Relaxed structures: Pbam Y4C5(010) on Fm-3m Li2Se(111)

2 cells of Y4C5(010) on 3 of Li2Se(111), with [101] along [1-21]; the film is strained by −0.4% and −3.8% in the plane and +1.3% along its normal. The learned potential PET-MAD placed the film on the substrate, for up to three pairs of terminations. DFT then relaxed up to 6 Å on each side of the interface, with the rest of the substrate held and the rest of the film rigid, and the same atoms of each slab alone.

The interface (20 C, 36 Li, 18 Se and 16 Y atoms), relaxed in r2SCAN+rVV10:
90
Lattice="0 7.292 0 -6.3151 -3.646 0 0 0 44.8" pbc="T T F"
Li -6.313 -3.645 6.928
Li -4.208 0.001 6.928
Li -2.103 3.648 6.928
Se -6.314 1.215 7.601
Se -2.104 1.215 7.601
Se -4.209 4.861 7.601
Li -6.311 -1.211 8.498
Li -2.101 -1.211 8.498
Li -4.206 2.435 8.498
Li -2.106 1.214 10.19
Li -4.211 4.86 10.19
Li -0.001 4.86 10.19
Se -2.108 -1.216 11.061
Se -4.213 2.43 11.061
Se -0.003 2.43 11.061
Li -4.21 0 11.902
Li 0 0 11.902
Li -2.105 3.646 11.902
Li -2.105 -1.215 13.621
Li -4.21 2.431 13.621
Li 0 2.431 13.621
Se -4.21 0 14.481
Se 0 0 14.481
Se -2.105 3.646 14.481
Li -4.21 -2.431 15.34
Li -2.105 1.215 15.34
Li 0 4.861 15.34
Li -4.21 0 17.059
Li 0 0 17.059
Li -2.105 3.646 17.059
Se -4.21 -2.431 17.918
Se -2.105 1.215 17.918
Se 0 4.861 17.918
Li -2.105 -1.215 18.777
Li -4.21 2.431 18.777
Li 0 2.431 18.777
Li -4.21 -2.431 20.496
Li -2.105 1.215 20.496
Li 0 4.861 20.496
Se -6.31 -1.197 21.329
Se -4.204 2.412 21.337
Se -2.124 -1.224 21.389
Li -4.221 -0.019 22.224
Li -0.004 0.016 22.154
Li -2.103 3.635 22.258
Li -4.208 2.361 23.856
Li -0.043 2.43 23.889
Li -2.09 -1.092 24.023
Se -6.259 -3.606 24.636
Se -2.074 3.483 24.85
Se -4.295 0.023 24.956
Li -4.152 4.799 25.439
Li -0.445 5.103 26.017
Li -3.747 2.621 26.529
Y -0.766 1.36 27.171
C -4.535 4.357 27.476
C -1.432 6.134 27.525
Y -4.032 -0.312 27.755
C -3.008 1.842 28.356
C -0.051 3.373 28.503
C -4.846 -2.565 28.693
C -1.664 -0.704 28.71
Y -2.428 4.21 29.146
Y -5.612 2.454 29.263
C -3.212 1.858 29.666
C -0.009 3.756 29.754
Y -5.245 -1.855 30.933
Y -2.089 -0.028 30.981
C -6.047 3.187 31.507
C -2.889 5.026 31.513
Y -3.663 2.753 32.034
Y -0.536 4.562 32.056
C -5.736 -0.985 33.44
C -2.579 0.838 33.44
Y -3.237 -1.672 33.852
Y -0.08 0.151 33.852
C -4.026 3.343 34.347
C -0.869 5.166 34.347
C -5.581 -1.258 34.738
C -2.423 0.565 34.738
Y -4.811 1.056 35.106
Y -1.654 2.879 35.106
C -4.122 3.507 35.673
C -0.965 5.33 35.673
Y -5.266 -1.819 37.001
Y -2.108 0.004 37.001
C -4.496 0.504 37.426
C -1.339 2.327 37.426
Y -3.636 2.665 37.935
Y -0.479 4.488 37.935

The strained slab of Pbam Y4C5(010) alone (20 C and 16 Y atoms), relaxed in r2SCAN+rVV10:
36
Lattice="0 7.292 0 -6.3151 -3.646 0 0 0 24" pbc="T T F"
C -4.99 -2.499 6.721
C -1.681 -0.591 6.722
Y -0.972 1.661 6.903
Y -4.089 -0.223 7.128
C -3.268 2.032 7.645
C -0.135 3.837 7.649
C -4.814 -2.478 8.005
C -1.766 -0.715 8.01
Y -5.701 2.577 8.363
Y -2.489 4.302 8.523
C -6.258 -0.084 8.918
C -3.122 1.726 8.913
Y -5.203 -1.925 10.337
Y -2.051 -0.103 10.338
C -5.989 3.077 10.755
C -2.823 4.884 10.808
Y -3.647 2.631 11.343
Y -0.458 4.473 11.344
C -5.677 -1.105 12.744
C -2.52 0.718 12.744
Y -3.178 -1.792 13.155
Y -0.021 0.032 13.155
C -3.967 3.224 13.651
C -0.81 5.047 13.651
C -5.522 -1.377 14.042
C -2.365 0.446 14.042
Y -4.752 0.937 14.409
Y -1.595 2.76 14.409
C -4.064 3.388 14.977
C -0.906 5.211 14.977
Y -5.207 -1.938 16.304
Y -2.05 -0.115 16.304
C -4.437 0.384 16.73
C -1.28 2.207 16.73
Y -3.578 2.545 17.239
Y -0.42 4.368 17.239

The interface (20 C, 36 Li, 18 Se and 16 Y atoms), relaxed in r2SCAN+rVV10:
90
Lattice="0 7.292 0 -6.3151 -3.646 0 0 0 44.8" pbc="T T F"
Li -6.313 -3.645 6.82
Li -4.208 0.001 6.82
Li -2.103 3.648 6.82
Se -6.314 1.215 7.494
Se -2.104 1.215 7.494
Se -4.209 4.861 7.494
Li -6.311 -1.211 8.39
Li -2.101 -1.211 8.39
Li -4.206 2.435 8.39
Li -2.106 1.214 10.082
Li -4.211 4.86 10.082
Li -0.001 4.86 10.082
Se -2.108 -1.216 10.954
Se -4.213 2.43 10.954
Se -0.003 2.43 10.954
Li -4.21 0 11.795
Li 0 0 11.795
Li -2.105 3.646 11.795
Li -2.105 -1.215 13.514
Li -4.21 2.431 13.514
Li 0 2.431 13.514
Se -4.21 0 14.373
Se 0 0 14.373
Se -2.105 3.646 14.373
Li -4.21 -2.431 15.233
Li -2.105 1.215 15.233
Li 0 4.861 15.233
Li -4.21 0 16.951
Li 0 0 16.951
Li -2.105 3.646 16.951
Se -4.21 -2.431 17.811
Se -2.105 1.215 17.811
Se 0 4.861 17.811
Li -2.105 -1.215 18.67
Li -4.21 2.431 18.67
Li 0 2.431 18.67
Li -4.21 -2.431 20.389
Li -2.105 1.215 20.389
Li 0 4.861 20.389
Se -4.231 2.434 21.211
Se -2.096 -1.195 21.282
Se -0.009 2.412 21.269
Li -4.224 -0.031 22.099
Li -0.01 0.003 22.13
Li -2.112 3.676 22.086
Li -4.244 2.397 23.656
Li -0.114 2.406 23.858
Li -2.057 -1.096 23.955
Se -2.167 3.65 24.607
Se -4.289 0.045 24.65
Se -6.254 3.601 25.01
Li -4.196 -2.369 25.255
Li -0.259 4.69 25.875
Li -3.762 2.491 26.051
Y -0.929 1.796 27.378
Y -4.114 -0.087 27.536
C -0.108 4.015 27.92
C -3.265 2.102 27.968
Y -5.611 2.603 28.547
Y -2.463 4.37 28.528
C -0.472 0.961 29.692
C -3.611 -0.928 29.803
Y -6.04 -0.344 30.301
Y -2.877 1.461 30.299
C -5.267 1.969 30.784
C -2.12 3.782 30.783
C -0.473 0.961 31.032
C -3.655 -0.848 31.135
Y -4.451 4.197 31.632
Y -1.304 6.02 31.622
C -5.024 1.539 32.018
C -1.867 3.359 32.017
Y -3.976 -0.276 33.44
Y -0.819 1.547 33.44
C -4.776 -2.542 33.967
C -1.619 -0.719 33.967
Y -5.563 2.469 34.431
Y -2.405 4.292 34.431
C -4.481 0.596 35.915
C -1.323 2.419 35.915
Y -5.101 -1.973 36.36
Y -1.943 -0.15 36.36
C -5.861 2.997 36.73
C -2.703 4.82 36.73
C -4.317 0.326 37.202
C -1.16 2.149 37.202
Y -3.517 2.584 37.699
Y -0.359 4.407 37.699
C -5.907 3.066 38.025
C -2.749 4.889 38.025

The strained slab of Pbam Y4C5(010) alone (20 C and 16 Y atoms), relaxed in r2SCAN+rVV10:
36
Lattice="0 7.292 0 -6.3151 -3.646 0 0 0 24" pbc="T T F"
Y -4.109 -0.077 6.737
Y -0.951 1.746 6.737
C -3.245 2.075 7.219
C -0.088 3.898 7.219
Y -5.619 2.541 7.68
Y -2.462 4.364 7.679
C -3.629 -0.91 9.013
C -0.472 0.913 9.013
Y -6.071 -0.326 9.549
Y -2.913 1.497 9.549
C -5.307 1.997 9.964
C -2.15 3.82 9.964
C -3.69 -0.805 10.347
C -0.532 1.018 10.347
Y -4.498 4.239 10.821
Y -1.34 6.062 10.821
C -5.092 1.626 11.219
C -1.934 3.448 11.219
Y -4.027 -0.216 12.654
Y -0.87 1.607 12.654
C -4.827 -2.482 13.182
C -1.67 -0.659 13.182
Y -5.614 2.528 13.646
Y -2.457 4.351 13.646
C -4.532 0.656 15.129
C -1.374 2.479 15.129
Y -5.152 -1.913 15.574
Y -1.994 -0.09 15.574
C -5.912 3.057 15.945
C -2.754 4.88 15.945
C -4.368 0.386 16.417
C -1.211 2.209 16.417
Y -3.568 2.644 16.913
Y -0.41 4.466 16.913
C -5.958 3.126 17.239
C -2.8 4.949 17.239
